Relaxed crystal structures

Ba2BiGaO6 (Fm-3m), relaxed in r2SCAN+rVV10:
{"group": "Fm-3m", "cell": {"a": 8.195}, "sites": [["Ba", "8c", 0.25, 0.25, 0.25], ["Ga", "4a", 0, 0, 0], ["Bi", "4b", 0.5, 0.5, 0.5], ["O", "24e", 0.2437, 0, 0]]}

Ba2PdHfO6 (Fm-3m), relaxed in r2SCAN+rVV10:
{"group": "Fm-3m", "cell": {"a": 8.141}, "sites": [["Ba", "8c", 0.25, 0.25, 0.25], ["Hf", "4a", 0, 0, 0], ["Pd", "4b", 0.5, 0.5, 0.5], ["O", "24e", 0.2533, 0, 0]]}

Ba2PdGeO6 (Fm-3m), relaxed in r2SCAN+rVV10:
{"group": "Fm-3m", "cell": {"a": 7.937}, "sites": [["Ba", "8c", 0.25, 0.25, 0.25], ["Ge", "4a", 0, 0, 0], ["Pd", "4b", 0.5, 0.5, 0.5], ["O", "24e", 0.2417, 0, 0]]}

BaAg2O2 (I41/amd), relaxed in r2SCAN+rVV10:
{"group": "I4_1/amd", "origin": 2, "cell": {"a": 5.784, "c": 10.827}, "sites": [["Ba", "4a", 0, 0.75, 0.125], ["Ag", "8d", 0, 0, 0.5], ["O", "8e", 0, 0.25, 0.6374]]}

BaSrPdTiO6 (F-43m), relaxed in r2SCAN+rVV10:
{"group": "F-43m", "cell": {"a": 7.895}, "sites": [["Ba", "4c", 0.25, 0.25, 0.25], ["Sr", "4d", 0.75, 0.75, 0.75], ["Ti", "4a", 0, 0, 0], ["Pd", "4b", 0.5, 0.5, 0.5], ["O", "24f", 0.2472, 0, 0]]}

BaSrPdTiO6 (F-43m), relaxed in r2SCAN:
{"group": "F-43m", "cell": {"a": 7.919}, "sites": [["Ba", "4c", 0.25, 0.25, 0.25], ["Sr", "4d", 0.75, 0.75, 0.75], ["Ti", "4a", 0, 0, 0], ["Pd", "4b", 0.5, 0.5, 0.5], ["O", "24f", 0.2471, 0, 0]]}

KBaPdTaO6 (F-43m), relaxed in r2SCAN+rVV10:
{"group": "F-43m", "cell": {"a": 7.967}, "sites": [["Ba", "4c", 0.25, 0.25, 0.25], ["K", "4d", 0.75, 0.75, 0.75], ["Ta", "4a", 0, 0, 0], ["Pd", "4b", 0.5, 0.5, 0.5], ["O", "24f", 0.2482, 0, 0]]}

RbBaPdTaO6 (F-43m), relaxed in r2SCAN+rVV10:
{"group": "F-43m", "cell": {"a": 8.016}, "sites": [["Ba", "4c", 0.25, 0.25, 0.25], ["Rb", "4d", 0.75, 0.75, 0.75], ["Ta", "4a", 0, 0, 0], ["Pd", "4b", 0.5, 0.5, 0.5], ["O", "24f", 0.2477, 0, 0]]}

Ba2PbTiO6 (Fm-3m), relaxed in r2SCAN+rVV10:
{"group": "Fm-3m", "cell": {"a": 8.241}, "sites": [["Ba", "8c", 0.25, 0.25, 0.25], ["Ti", "4a", 0, 0, 0], ["Pb", "4b", 0.5, 0.5, 0.5], ["O", "24e", 0.2384, 0, 0]]}

KBaPdTaO6 (P63mc), relaxed in r2SCAN+rVV10:
{"group": "P6_3mc", "cell": {"a": 5.685, "c": 18.828}, "sites": [["K", "2a", 0, 0, 0], ["K", "2b", "1/3", "2/3", 0.131], ["Ba", "2b", "1/3", "2/3", 0.7471], ["Ba", "2b", "1/3", "2/3", 0.3677], ["Ta", "2b", "1/3", "2/3", 0.562], ["Ta", "2b", "1/3", "2/3", 0.9406], ["Pd", "2a", 0, 0, 0.1771], ["Pd", "2a", 0, 0, 0.3189], ["O", "6c", 0.5019, 0.4981, -0.0034], ["O", "6c", 0.8296, 0.1704, 0.1192], ["O", "6c", 0.1508, 0.8492, 0.2485], ["O", "6c", 0.8282, 0.1718, 0.3764]]}

KBaPdTaO6 (R3m), relaxed in r2SCAN+rVV10:
{"group": "R3m", "cell": {"a": 5.645, "c": 27.904}, "sites": [["K", "3a", 0, 0, 0], ["Ba", "3a", 0, 0, 0.2485], ["Ba", "3a", 0, 0, 0.4999], ["K", "3a", 0, 0, 0.753], ["Pd", "3a", 0, 0, 0.1209], ["Ta", "3a", 0, 0, 0.3755], ["Ta", "3a", 0, 0, 0.6257], ["Pd", "3a", 0, 0, 0.8731], ["O", "9b", 0.4991, 0.5009, -0.0004], ["O", "9b", 0.4971, 0.5029, 0.2505], ["O", "9b", 0.5101, 0.4899, 0.5041], ["O", "9b", 0.5028, 0.4972, 0.7489]]}

KBaPdTaO6 (R3m), relaxed in r2SCAN+rVV10:
{"group": "R3m", "cell": {"a": 5.679, "c": 42.871}, "sites": [["Ba", "3a", 0, 0, 0.6972], ["Ba", "3a", 0, 0, 0.3059], ["Ba", "3a", 0, 0, 0.4187], ["K", "3a", 0, 0, 0.5878], ["K", "3a", 0, 0, 0.1423], ["K", "3a", 0, 0, 0.8642], ["Ta", "3a", 0, 0, 0.7839], ["Ta", "3a", 0, 0, 0.2237], ["Ta", "3a", 0, 0, 0.5045], ["Pd", "3a", 0, 0, 0.0025], ["Pd", "3a", 0, 0, 0.0641], ["Pd", "3a", 0, 0, 0.9408], ["O", "9b", 0.1539, 0.8461, 0.0335], ["O", "9b", 0.8478, 0.1522, 0.9718], ["O", "9b", 0.8278, 0.1722, 0.0889], ["O", "9b", 0.1711, 0.8289, 0.9157], ["O", "9b", 0.4984, 0.5016, 0.142], ["O", "9b", 0.5, 0.5, 0.8621]]}

KBaPdTaO6 (Pnnm), relaxed in r2SCAN+rVV10:
{"group": "Pnnm", "cell": {"a": 18.821, "b": 9.852, "c": 5.686}, "sites": [["K", "2a", 0, 0, 0], ["K", "2d", 0, 0.5, 0.5], ["K", "4g", 0.1321, 0.3332, 0], ["Ba", "4g", 0.3692, 0.334, 0], ["Ba", "4g", 0.2506, 0.6671, 0], ["Ta", "4g", 0.0601, 0.6644, 0], ["Ta", "4g", 0.4386, 0.6692, 0], ["Pd", "4g", 0.1792, 0.0014, 0], ["Pd", "4g", 0.3209, -0.0009, 0], ["O", "2b", 0, 0, 0.5], ["O", "2c", 0, 0.5, 0], ["O", "8h", -0.002, 0.2489, 0.252], ["O", "4g", 0.1221, 0.829, 0], ["O", "4g", 0.3793, 0.8292, 0], ["O", "8h", 0.121, 0.0833, 0.2592], ["O", "8h", 0.3784, 0.088, 0.2543], ["O", "4g", 0.2509, 0.151, 0], ["O", "8h", 0.2493, 0.9249, 0.2262]]}
